Relaxed structures: F-43m GaAs(111)B on I4/mmm Ba2ZnN2(101)

8 cells of GaAs(111)B on 4 of Ba2ZnN2(101), with [10-1] along [010]; the film is strained by +3.8% and −2.0% in the plane and −0.3% along its normal. The learned potential PET-MAD placed the film on the substrate, for up to three pairs of terminations. DFT then relaxed up to 6 Å on each side of the interface, with the rest of the substrate held and the rest of the film rigid, and the same atoms of each slab alone.

The interface (56 As, 48 Ba, 56 Ga, 48 N and 24 Zn atoms), relaxed in r2SCAN+rVV10:
232
Lattice="-8.2916 0 0 0 -13.5633 0 0 0 60.48" pbc="T T F"
Ba -8.29 -11.076 7.93
Ba -4.145 -11.076 7.93
Ba -6.218 -4.295 7.93
Ba -2.072 -4.295 7.93
N -8.29 -8.845 9.091
N -4.145 -8.845 9.091
Zn -4.145 -7.046 9.113
Zn 0 -7.046 9.113
N -6.218 -2.064 9.091
N -2.072 -2.064 9.091
Zn -6.218 -0.265 9.113
Zn -2.073 -0.265 9.113
N -6.219 -12.001 9.396
N -2.074 -12.001 9.396
N -4.146 -5.219 9.396
N -0.001 -5.219 9.396
Ba -6.219 -9.565 10.617
Ba -2.073 -9.565 10.617
Ba -4.146 -2.784 10.617
Ba 0 -2.784 10.617
Ba -4.146 -12.622 11.764
Ba 0 -12.622 11.764
Ba -6.219 -5.84 11.764
Ba -2.073 -5.84 11.764
N -4.151 -10.265 12.695
N -0.005 -10.265 12.695
N -6.224 -3.484 12.695
N -2.078 -3.484 12.695
Zn -4.146 -8.495 13.14
Zn 0 -8.495 13.14
Zn -6.219 -1.713 13.14
Zn -2.073 -1.713 13.14
N -6.219 -13.539 13.698
N -2.073 -13.539 13.698
N -4.146 -6.758 13.698
N 0 -6.758 13.698
Ba -6.219 -11.038 14.501
Ba -2.073 -11.038 14.501
Ba -4.146 -4.256 14.501
Ba 0 -4.256 14.501
Ba -6.219 -7.218 15.727
Ba -2.073 -7.218 15.727
Ba -4.146 -0.437 15.727
Ba 0 -0.437 15.727
N -4.146 -11.499 16.53
N 0 -11.499 16.53
N -6.219 -4.717 16.53
N -2.073 -4.717 16.53
Zn -4.146 -9.762 17.087
Zn 0 -9.762 17.087
Zn -6.219 -2.98 17.087
Zn -2.073 -2.98 17.087
N -4.146 -8.025 17.645
N 0 -8.025 17.645
N -6.219 -1.243 17.645
N -2.073 -1.243 17.645
Ba -6.219 -12.305 18.448
Ba -2.073 -12.305 18.448
Ba -4.146 -5.524 18.448
Ba 0 -5.524 18.448
Ba -6.219 -8.485 19.674
Ba -2.073 -8.485 19.674
Ba -4.146 -1.704 19.674
Ba 0 -1.704 19.674
N -4.146 -12.766 20.477
N 0 -12.766 20.477
N -6.219 -5.984 20.477
N -2.073 -5.984 20.477
Zn -4.146 -11.029 21.035
Zn 0 -11.029 21.035
Zn -6.219 -4.247 21.035
Zn -2.073 -4.247 21.035
N -4.146 -9.292 21.592
N 0 -9.292 21.592
N -6.219 -2.51 21.592
N -2.073 -2.51 21.592
Ba -4.146 -6.791 22.395
Ba 0 -6.791 22.395
Ba -6.219 -0.009 22.395
Ba -2.073 -0.009 22.395
Ba -6.219 -9.753 23.622
Ba -2.073 -9.753 23.622
Ba -4.146 -2.971 23.622
Ba 0 -2.971 23.622
N -6.219 -7.251 24.424
N -2.073 -7.251 24.424
N -4.146 -0.47 24.424
N 0 -0.47 24.424
Zn -4.146 -12.296 24.982
Zn 0 -12.296 24.982
Zn -6.219 -5.514 24.982
Zn -2.073 -5.514 24.982
N -6.208 -3.751 25.425
N -2.066 -3.778 25.461
N -4.063 -10.567 25.557
N -0.111 -10.57 25.564
Ba -4.132 -8.044 26.326
Ba -0.013 -8.042 26.342
Ba -6.209 -1.32 26.345
Ba -2.071 -1.335 26.345
Ba -6.237 -10.889 27.355
Ba -2.067 -11.142 27.615
Ba -8.288 -4.276 27.574
Ba -4.072 -4.292 27.616
N -2.125 -8.689 28.382
N -4.066 -1.772 28.447
N -0.078 -1.77 28.452
N -6.291 -8.62 28.605
N -6.177 -5.004 28.843
Zn -2.055 -6.962 28.909
Zn -6.231 -6.798 28.917
Zn -8.166 -0.056 29.006
Zn -4.342 -0.072 29.028
N -4.71 -11.891 29.409
N -7.897 -11.848 29.38
N -1.919 -5.221 29.481
Ba -6.234 -2.703 30.201
Ba -4.177 -9.358 30.275
Ba -0.055 -9.335 30.329
Ba -2.094 -2.282 30.303
Ga -6.308 -11.942 30.414
Ga -1.607 -5.648 31.264
As -2.202 -10.864 32.631
As -4.313 -0.767 32.644
As -6.351 -10.953 32.735
As -4.239 -7.368 32.734
As -0.087 -0.745 32.651
As -0.345 -7.307 32.847
As -6.396 -4.146 32.941
As -2.193 -4.137 33.108
Ga -6.302 -8.491 33.501
Ga -4.186 -12.046 33.567
Ga -0.222 -12.033 33.578
Ga -2.332 -8.646 33.702
Ga -6.355 -1.817 33.728
Ga -2.196 -1.643 33.673
Ga -4.372 -5.199 33.792
Ga -0.068 -5.127 33.941
As -6.394 -8.56 36.017
As -4.297 -11.96 36.062
As -0.149 -11.959 36.069
As -2.227 -8.567 36.14
As -2.223 -1.792 36.116
As -4.296 -5.18 36.2
As -6.369 -1.779 36.157
As -0.149 -5.186 36.301
Ga -6.371 -13.047 36.93
Ga -2.225 -13.047 36.93
Ga -4.298 -9.656 36.93
Ga -0.153 -9.656 36.93
Ga -6.371 -6.265 36.93
Ga -2.225 -6.265 36.93
Ga -4.298 -2.874 36.93
Ga -0.153 -2.874 36.93
As -6.371 -13.079 39.378
As -2.225 -13.079 39.378
As -4.298 -9.688 39.378
As -0.152 -9.688 39.378
As -6.371 -6.297 39.378
As -2.225 -6.297 39.378
As -4.298 -2.906 39.378
As -0.152 -2.906 39.378
Ga -6.371 -10.786 40.183
Ga -2.225 -10.786 40.183
Ga -4.298 -7.395 40.183
Ga -0.153 -7.395 40.183
Ga -6.371 -4.005 40.183
Ga -2.225 -4.005 40.183
Ga -4.298 -0.614 40.183
Ga -0.153 -0.614 40.183
As -6.371 -10.818 42.631
As -2.225 -10.818 42.631
As -4.298 -7.427 42.631
As -0.152 -7.427 42.631
As -6.371 -4.036 42.631
As -2.225 -4.036 42.631
As -4.298 -0.645 42.631
As -0.152 -0.645 42.631
Ga -4.298 -11.916 43.436
Ga -0.153 -11.916 43.436
Ga -6.371 -8.526 43.436
Ga -2.225 -8.526 43.436
Ga -4.298 -5.135 43.436
Ga -0.153 -5.135 43.436
Ga -6.371 -1.744 43.436
Ga -2.225 -1.744 43.436
As -4.298 -11.948 45.883
As -0.152 -11.948 45.883
As -6.371 -8.557 45.883
As -2.225 -8.557 45.883
As -4.298 -5.167 45.883
As -0.152 -5.167 45.883
As -6.371 -1.776 45.883
As -2.225 -1.776 45.883
Ga -6.371 -13.047 46.689
Ga -2.225 -13.047 46.689
Ga -4.298 -9.656 46.689
Ga -0.153 -9.656 46.689
Ga -6.371 -6.265 46.689
Ga -2.225 -6.265 46.689
Ga -4.298 -2.874 46.689
Ga -0.153 -2.874 46.689
As -6.371 -13.007 49.136
As -2.226 -13.028 49.131
As -4.297 -9.623 49.126
As -0.15 -9.623 49.126
As -6.372 -6.247 49.131
As -2.225 -6.225 49.136
As -4.296 -2.842 49.126
As -0.151 -2.841 49.126
Ga -2.224 -10.72 49.904
Ga -6.369 -3.939 49.904
Ga -6.37 -10.7 49.98
Ga -4.298 -7.329 49.98
Ga -0.154 -7.33 49.979
Ga -2.224 -3.918 49.98
Ga -4.3 -0.548 49.979
Ga -0.152 -0.547 49.98
As -2.228 -10.704 52.398
As -6.374 -10.347 52.448
As -6.374 -3.922 52.398
As -2.229 -3.565 52.448
Ga -8.27 -11.865 52.548
Ga -4.476 -11.866 52.545
Ga -2.231 -8.24 52.531
As -8.252 -7.452 52.466
As -4.497 -7.449 52.467
Ga -4.124 -5.084 52.548
Ga -0.33 -5.084 52.545
Ga -6.377 -1.458 52.531
As -4.107 -0.671 52.466
As -0.351 -0.668 52.467

The strained slab of F-43m GaAs(111)B alone (56 As and 56 Ga atoms), relaxed in r2SCAN+rVV10:
112
Lattice="-8.2916 0 0 0 -13.5633 0 0 0 34.56" pbc="T T F"
Ga -6.374 -13.146 6.833
Ga -2.229 -6.365 6.834
As -2.228 -10.901 7.786
As -6.373 -4.119 7.787
As -6.374 -10.995 8.117
As -4.168 -7.443 8.06
As -0.287 -7.443 8.058
As -2.228 -4.213 8.116
As -4.433 -0.661 8.058
As -0.023 -0.661 8.06
Ga -6.374 -8.572 8.532
Ga -2.228 -1.79 8.532
Ga -4.156 -11.916 8.919
Ga -0.299 -11.915 8.919
Ga -2.227 -8.775 8.935
Ga -4.445 -5.134 8.919
Ga -0.01 -5.135 8.919
Ga -6.373 -1.993 8.934
As -6.372 -8.55 11.132
As -2.226 -1.768 11.132
As -4.295 -11.951 11.346
As -0.156 -11.951 11.346
As -4.302 -5.17 11.346
As -0.149 -5.17 11.346
As -2.226 -8.568 11.35
As -6.372 -1.786 11.35
Ga -6.371 -13.038 12.091
Ga -2.226 -13.038 12.091
Ga -4.298 -9.648 12.091
Ga -0.153 -9.648 12.091
Ga -6.371 -6.257 12.091
Ga -2.226 -6.257 12.091
Ga -4.298 -2.866 12.091
Ga -0.153 -2.866 12.091
As -6.371 -13.07 14.539
As -2.225 -13.07 14.539
As -4.298 -9.679 14.539
As -0.152 -9.679 14.539
As -6.371 -6.289 14.539
As -2.225 -6.289 14.539
As -4.298 -2.898 14.539
As -0.152 -2.898 14.539
Ga -6.371 -10.778 15.344
Ga -2.226 -10.778 15.344
Ga -4.298 -7.387 15.344
Ga -0.153 -7.387 15.344
Ga -6.371 -3.996 15.344
Ga -2.226 -3.996 15.344
Ga -4.298 -0.605 15.344
Ga -0.153 -0.605 15.344
As -6.371 -10.81 17.791
As -2.225 -10.81 17.791
As -4.298 -7.419 17.791
As -0.152 -7.419 17.791
As -6.371 -4.028 17.791
As -2.225 -4.028 17.791
As -4.298 -0.637 17.791
As -0.152 -0.637 17.791
Ga -4.298 -11.908 18.597
Ga -0.153 -11.908 18.597
Ga -6.371 -8.517 18.597
Ga -2.226 -8.517 18.597
Ga -4.298 -5.126 18.597
Ga -0.153 -5.126 18.597
Ga -6.371 -1.736 18.597
Ga -2.226 -1.736 18.597
As -4.298 -11.94 21.044
As -0.152 -11.94 21.044
As -6.371 -8.549 21.044
As -2.225 -8.549 21.044
As -4.298 -5.158 21.044
As -0.152 -5.158 21.044
As -6.371 -1.767 21.044
As -2.225 -1.767 21.044
Ga -6.371 -13.038 21.849
Ga -2.226 -13.038 21.849
Ga -4.298 -9.648 21.849
Ga -0.153 -9.648 21.849
Ga -6.371 -6.257 21.849
Ga -2.226 -6.257 21.849
Ga -4.298 -2.866 21.849
Ga -0.153 -2.866 21.849
As -6.371 -12.998 24.297
As -2.226 -13.02 24.292
As -4.297 -9.614 24.286
As -0.151 -9.615 24.286
As -6.372 -6.238 24.292
As -2.225 -6.217 24.297
As -4.296 -2.833 24.286
As -0.152 -2.833 24.286
Ga -6.37 -10.691 25.14
Ga -2.224 -10.712 25.065
Ga -4.298 -7.32 25.141
Ga -0.154 -7.321 25.139
Ga -6.37 -3.931 25.065
Ga -2.224 -3.91 25.14
Ga -4.3 -0.54 25.139
Ga -0.152 -0.539 25.141
As -2.228 -10.695 27.558
As -6.375 -10.339 27.609
As -8.252 -7.444 27.627
As -4.497 -7.441 27.627
As -6.374 -3.914 27.558
As -2.229 -3.557 27.609
As -4.107 -0.662 27.627
As -0.351 -0.66 27.627
Ga -8.27 -11.857 27.708
Ga -4.476 -11.858 27.705
Ga -2.231 -8.232 27.691
Ga -4.124 -5.075 27.708
Ga -0.33 -5.076 27.705
Ga -6.377 -1.45 27.691

The interface (56 As, 48 Ba, 56 Ga, 48 N and 24 Zn atoms), relaxed in r2SCAN+rVV10:
232
Lattice="-8.2916 0 0 0 -13.5633 0 0 0 60.48" pbc="T T F"
Ba -8.29 -11.076 6.529
Ba -4.145 -11.076 6.529
Ba -6.218 -4.295 6.529
Ba -2.072 -4.295 6.529
N -8.29 -8.845 7.69
N -4.145 -8.845 7.69
Zn -4.145 -7.046 7.711
Zn 0 -7.046 7.711
N -6.218 -2.064 7.69
N -2.072 -2.064 7.69
Zn -6.218 -0.265 7.711
Zn -2.073 -0.265 7.711
N -6.219 -12.001 7.995
N -2.074 -12.001 7.995
N -4.146 -5.219 7.995
N -0.001 -5.219 7.995
Ba -6.219 -9.565 9.216
Ba -2.073 -9.565 9.216
Ba -4.146 -2.784 9.216
Ba 0 -2.784 9.216
Ba -4.146 -12.622 10.363
Ba 0 -12.622 10.363
Ba -6.219 -5.84 10.363
Ba -2.073 -5.84 10.363
N -4.151 -10.265 11.294
N -0.005 -10.265 11.294
N -6.224 -3.484 11.294
N -2.078 -3.484 11.294
Zn -4.146 -8.495 11.739
Zn 0 -8.495 11.739
Zn -6.219 -1.713 11.739
Zn -2.073 -1.713 11.739
N -6.219 -13.539 12.296
N -2.073 -13.539 12.296
N -4.146 -6.758 12.296
N 0 -6.758 12.296
Ba -6.219 -11.038 13.099
Ba -2.073 -11.038 13.099
Ba -4.146 -4.256 13.099
Ba 0 -4.256 13.099
Ba -6.219 -7.218 14.325
Ba -2.073 -7.218 14.325
Ba -4.146 -0.437 14.325
Ba 0 -0.437 14.325
N -4.146 -11.499 15.128
N 0 -11.499 15.128
N -6.219 -4.717 15.128
N -2.073 -4.717 15.128
Zn -4.146 -9.762 15.686
Zn 0 -9.762 15.686
Zn -6.219 -2.98 15.686
Zn -2.073 -2.98 15.686
N -4.146 -8.025 16.244
N 0 -8.025 16.244
N -6.219 -1.243 16.244
N -2.073 -1.243 16.244
Ba -6.219 -12.305 17.047
Ba -2.073 -12.305 17.047
Ba -4.146 -5.524 17.047
Ba 0 -5.524 17.047
Ba -6.219 -8.485 18.273
Ba -2.073 -8.485 18.273
Ba -4.146 -1.704 18.273
Ba 0 -1.704 18.273
N -4.146 -12.766 19.076
N 0 -12.766 19.076
N -6.219 -5.984 19.076
N -2.073 -5.984 19.076
Zn -4.146 -11.029 19.633
Zn 0 -11.029 19.633
Zn -6.219 -4.247 19.633
Zn -2.073 -4.247 19.633
N -4.146 -9.292 20.191
N 0 -9.292 20.191
N -6.219 -2.51 20.191
N -2.073 -2.51 20.191
Ba -4.146 -6.791 20.994
Ba 0 -6.791 20.994
Ba -6.219 -0.009 20.994
Ba -2.073 -0.009 20.994
Ba -6.219 -9.753 22.22
Ba -2.073 -9.753 22.22
Ba -4.146 -2.971 22.22
Ba 0 -2.971 22.22
N -6.219 -7.251 23.023
N -2.073 -7.251 23.023
N -4.146 -0.47 23.023
N 0 -0.47 23.023
Zn -4.146 -12.296 23.581
Zn 0 -12.296 23.581
Zn -6.219 -5.514 23.581
Zn -2.073 -5.514 23.581
N -8.29 -10.528 23.992
N -4.145 -10.535 24
N -6.215 -3.745 23.989
N -2.076 -3.744 23.988
Ba -8.287 -8.133 25.01
Ba -4.141 -8.146 25.04
Ba -6.221 -1.344 25.019
Ba -2.073 -1.342 25.012
Ba -6.2 -11.166 26.144
Ba -2.075 -11.168 26.144
Ba -8.29 -4.376 26.098
Ba -4.149 -4.382 26.083
N -6.156 -8.766 27.219
N -2.09 -8.768 27.219
N -4.167 -1.954 27.219
N -0.003 -1.962 27.23
N -8.287 -11.923 27.545
Zn -2.083 -6.963 27.548
N -6.215 -5.173 27.503
N -2.067 -5.175 27.489
N -4.141 -11.916 27.629
Zn -6.18 -6.961 27.552
Zn -4.156 -0.151 27.603
Zn 0 -0.157 27.585
Ba -6.204 -2.913 28.835
Ba -2.126 -2.904 28.818
Ba -8.259 -9.565 28.861
Ba -4.116 -9.636 28.935
As -5.996 -7.964 31.532
As -1.935 -7.989 31.533
As -3.947 -4.594 31.522
As -8.078 -11.446 31.633
As -6.016 -1.083 31.65
As -1.791 -1.114 31.649
Ga -3.958 -6.862 32.544
Ga -8.113 -7.248 32.581
Ga -6.427 -10.052 32.696
Ga -1.465 -10.074 32.693
Ga -5.554 -3.216 32.702
Ga -2.303 -3.24 32.697
Ga -3.901 -0.402 32.669
Ga -8.058 -0.091 32.682
As -8.088 -6.873 35.015
As -3.939 -6.882 35.011
As -6 -10.27 35.078
As -1.869 -10.272 35.081
As -6.007 -3.498 35.072
As -1.862 -3.502 35.072
As -8.075 -0.099 35.105
As -3.926 -0.08 35.083
Ga -6.015 -12.576 35.876
Ga -1.844 -12.577 35.878
Ga -8.081 -9.17 35.873
Ga -3.936 -9.156 35.863
Ga -5.993 -5.813 35.851
Ga -1.885 -5.814 35.855
Ga -8.08 -2.393 35.868
Ga -3.933 -2.396 35.881
As -6.007 -12.597 38.321
As -1.862 -12.597 38.321
As -8.08 -9.206 38.321
As -3.934 -9.206 38.321
As -6.007 -5.815 38.321
As -1.862 -5.815 38.321
As -8.08 -2.424 38.321
As -3.934 -2.424 38.321
Ga -8.08 -11.498 39.126
Ga -3.935 -11.498 39.126
Ga -6.008 -8.107 39.126
Ga -1.862 -8.107 39.126
Ga -8.08 -4.717 39.126
Ga -3.935 -4.717 39.126
Ga -6.008 -1.326 39.126
Ga -1.862 -1.326 39.126
As -8.08 -11.466 41.574
As -3.934 -11.466 41.574
As -6.007 -8.076 41.574
As -1.862 -8.076 41.574
As -8.08 -4.685 41.574
As -3.934 -4.685 41.574
As -6.007 -1.294 41.574
As -1.862 -1.294 41.574
Ga -6.008 -10.368 42.379
Ga -1.862 -10.368 42.379
Ga -8.08 -6.977 42.379
Ga -3.935 -6.977 42.379
Ga -6.008 -3.586 42.379
Ga -1.862 -3.586 42.379
Ga -8.08 -0.196 42.379
Ga -3.935 -0.196 42.379
As -6.007 -10.336 44.827
As -1.862 -10.336 44.827
As -8.08 -6.945 44.827
As -3.934 -6.945 44.827
As -6.007 -3.554 44.827
As -1.862 -3.554 44.827
As -8.08 -0.164 44.827
As -3.934 -0.164 44.827
Ga -6.008 -12.629 45.632
Ga -1.862 -12.629 45.632
Ga -8.08 -9.238 45.632
Ga -3.935 -9.238 45.632
Ga -6.008 -5.847 45.632
Ga -1.862 -5.847 45.632
Ga -8.08 -2.456 45.632
Ga -3.935 -2.456 45.632
As -6.007 -12.597 48.08
As -1.862 -12.597 48.08
As -8.08 -9.206 48.08
As -3.934 -9.206 48.08
As -6.007 -5.815 48.08
As -1.862 -5.815 48.08
As -8.08 -2.424 48.08
As -3.934 -2.424 48.08
Ga -8.07 -11.501 48.802
Ga -3.944 -11.501 48.803
Ga -6.008 -8.132 48.791
Ga -8.09 -4.72 48.803
Ga -3.925 -4.719 48.802
Ga -1.862 -1.35 48.791
Ga -1.863 -8.103 49.133
Ga -6.008 -1.322 49.133
As -8.108 -11.529 51.228
As -3.915 -11.535 51.229
As -6.013 -8.138 51.215
As -8.061 -4.754 51.229
As -3.962 -4.747 51.228
As -1.867 -1.357 51.215
Ga -6.011 -10.47 51.473
Ga -1.865 -3.688 51.473
As -1.872 -8.127 51.833
As -6.018 -1.346 51.833
Ga -1.868 -10.642 52.35
Ga -7.836 -6.916 52.343
Ga -4.192 -6.913 52.339
Ga -6.013 -3.86 52.35
Ga -3.69 -0.134 52.343
Ga -0.047 -0.132 52.339
As -1.869 -12.676 53.898
As -6.015 -5.894 53.898

The strained slab of F-43m GaAs(111)B alone (56 As and 56 Ga atoms), relaxed in r2SCAN+rVV10:
112
Lattice="-8.2916 0 0 0 -13.5633 0 0 0 35.84" pbc="T T F"
As -8.075 -11.47 6.793
As -5.952 -7.949 6.819
As -1.907 -7.949 6.82
As -3.93 -4.689 6.793
As -6.053 -1.168 6.82
As -1.806 -1.168 6.819
Ga -6.497 -10.031 7.88
Ga -1.362 -10.03 7.881
Ga -8.075 -7.385 7.876
Ga -3.93 -6.902 7.878
Ga -5.508 -3.25 7.881
Ga -2.351 -3.25 7.88
Ga -3.929 -0.604 7.877
Ga -8.076 -0.12 7.878
As -5.976 -10.322 10.259
As -1.884 -10.322 10.259
As -8.076 -6.86 10.271
As -3.93 -6.912 10.306
As -6.03 -3.541 10.259
As -1.83 -3.541 10.259
As -8.076 -0.131 10.306
As -3.93 -0.078 10.272
Ga -6.027 -12.613 11.078
Ga -1.833 -12.613 11.077
Ga -8.075 -9.202 11.051
Ga -3.93 -9.197 11.071
Ga -5.979 -5.832 11.077
Ga -1.881 -5.831 11.078
Ga -8.076 -2.416 11.071
Ga -3.93 -2.421 11.051
As -6.003 -12.63 13.521
As -1.858 -12.63 13.521
As -8.076 -9.239 13.521
As -3.93 -9.239 13.521
As -6.003 -5.848 13.521
As -1.858 -5.848 13.521
As -8.076 -2.457 13.521
As -3.93 -2.457 13.521
Ga -8.076 -11.531 14.326
Ga -3.931 -11.531 14.326
Ga -6.004 -8.14 14.326
Ga -1.858 -8.14 14.326
Ga -8.076 -4.75 14.326
Ga -3.931 -4.75 14.326
Ga -6.004 -1.359 14.326
Ga -1.858 -1.359 14.326
As -8.076 -11.499 16.773
As -3.93 -11.499 16.773
As -6.003 -8.108 16.773
As -1.858 -8.108 16.773
As -8.076 -4.718 16.773
As -3.93 -4.718 16.773
As -6.003 -1.327 16.773
As -1.858 -1.327 16.773
Ga -6.004 -10.401 17.579
Ga -1.858 -10.401 17.579
Ga -8.076 -7.01 17.579
Ga -3.931 -7.01 17.579
Ga -6.004 -3.619 17.579
Ga -1.858 -3.619 17.579
Ga -8.076 -0.228 17.579
Ga -3.931 -0.228 17.579
As -6.003 -10.369 20.026
As -1.858 -10.369 20.026
As -8.076 -6.978 20.026
As -3.93 -6.978 20.026
As -6.003 -3.587 20.026
As -1.858 -3.587 20.026
As -8.076 -0.197 20.026
As -3.93 -0.197 20.026
Ga -6.004 -12.661 20.832
Ga -1.858 -12.661 20.832
Ga -8.076 -9.271 20.832
Ga -3.931 -9.271 20.832
Ga -6.004 -5.88 20.832
Ga -1.858 -5.88 20.832
Ga -8.076 -2.489 20.832
Ga -3.931 -2.489 20.832
As -6.003 -12.63 23.279
As -1.858 -12.63 23.279
As -8.076 -9.239 23.279
As -3.93 -9.239 23.279
As -6.003 -5.848 23.279
As -1.858 -5.848 23.279
As -8.076 -2.457 23.279
As -3.93 -2.457 23.279
Ga -8.066 -11.534 24.002
Ga -3.94 -11.534 24.003
Ga -6.004 -8.165 23.991
Ga -8.086 -4.753 24.003
Ga -3.921 -4.752 24.002
Ga -1.858 -1.383 23.991
Ga -1.859 -8.136 24.332
Ga -6.005 -1.355 24.332
As -8.104 -11.562 26.428
As -3.911 -11.568 26.429
As -6.009 -8.171 26.414
As -8.057 -4.787 26.429
As -3.958 -4.78 26.428
As -1.864 -1.389 26.414
Ga -6.007 -10.502 26.672
Ga -1.861 -3.721 26.672
As -1.868 -8.16 27.032
As -6.014 -1.379 27.032
Ga -1.864 -10.674 27.549
Ga -7.832 -6.949 27.543
Ga -4.189 -6.946 27.538
Ga -6.009 -3.893 27.549
Ga -3.687 -0.167 27.543
Ga -0.043 -0.164 27.538
As -1.865 -12.709 29.098
As -6.011 -5.927 29.098
